Computed properties of AgCaAlTe3 (P1)

AgCaAlTe3 was modelled from AgCdAlTe3 (Cm; itself a constructed crystal) by replacing Cd by Mn, then replacing Mn by Ca.

Structure relaxed by r2SCAN in our DFT code. Also run on that structure: the hybrid HSE06 (VASP) and the hybrid DD-RSH-CAM (our DFT code). Relaxed separately: PBEsol (our DFT code).

Computing times, on virtual CPUs of a shared AMD EPYC server
Method | k-points | One run
r2SCAN (our DFT code) | 5×5×5 | 7 min on 2 CPUs
PBEsol (our DFT code) | 5×5×5 | 5.4 min on 2 CPUs
r2SCAN (our DFT code, second run) | 5×5×5 | 92 s on 2 CPUs
DD-RSH-CAM (our DFT code) | 3×3×3 | 2.5 min on 2 CPUs
HSE06 (VASP) | 3×3×3 | not given
One run is the wall time to compute the 12-atom cell from scratch, at fixed geometry with those k-points, plus any analysis of its bands, orbitals and charges, which differs between methods. One run of DD-RSH-CAM (our DFT code) leaves out the run for its permittivity.

An atom moved by 0.9 Å as the cell relaxed, so its bonds may not be those that it was built with. The cell's proportions changed by 36% as it relaxed. Spin-orbit coupling is left out of the properties listed below, though the crystal holds Te. DD-RSH-CAM is a range-separated dielectric-dependent hybrid on PBE, with full exact exchange at short range and a share 1/ε∞ at long range. Its range is here the published mean, and isn't fitted. By the cell's electronic permittivity in PBEsol, 1/ε∞ is 12.4%.

Method | Band gap (eV) | Formation energy (eV/atom) | Volume per atom (Å³)
r2SCAN | 1.60 | −0.845 | 31.64
HSE06 | 1.92 | n/a | n/a
PBEsol | 1.04 | −0.665 | 30.38
DD-RSH-CAM | 2.09 | n/a | n/a

In r2SCAN the valence edge is mainly Te p.

At 0 K, r2SCAN finds no imaginary vibration at the zone centre. The machine-learned potential SevenNet-l3i5 relaxes the crystal into a higher symmetry, or very nearly so.

The crystal is triclinic, P1 (No. 1), with a = 4.286 Å, b = 6.953 Å, c = 7.244 Å, α = 61.7°, β = 87.6°, γ = 88.1°. Its sites are Al (0.661, 0.666, 0.684); Ag (0.164, 0.014, 0.063); Ca (0.156, 0.389, 0.263); Te (0.172, 0.427, 0.692), (0.653, 0.740, 0.003), (0.670, 0.036, 0.340). Al has 4 Te at 2.59 to 2.70 Å.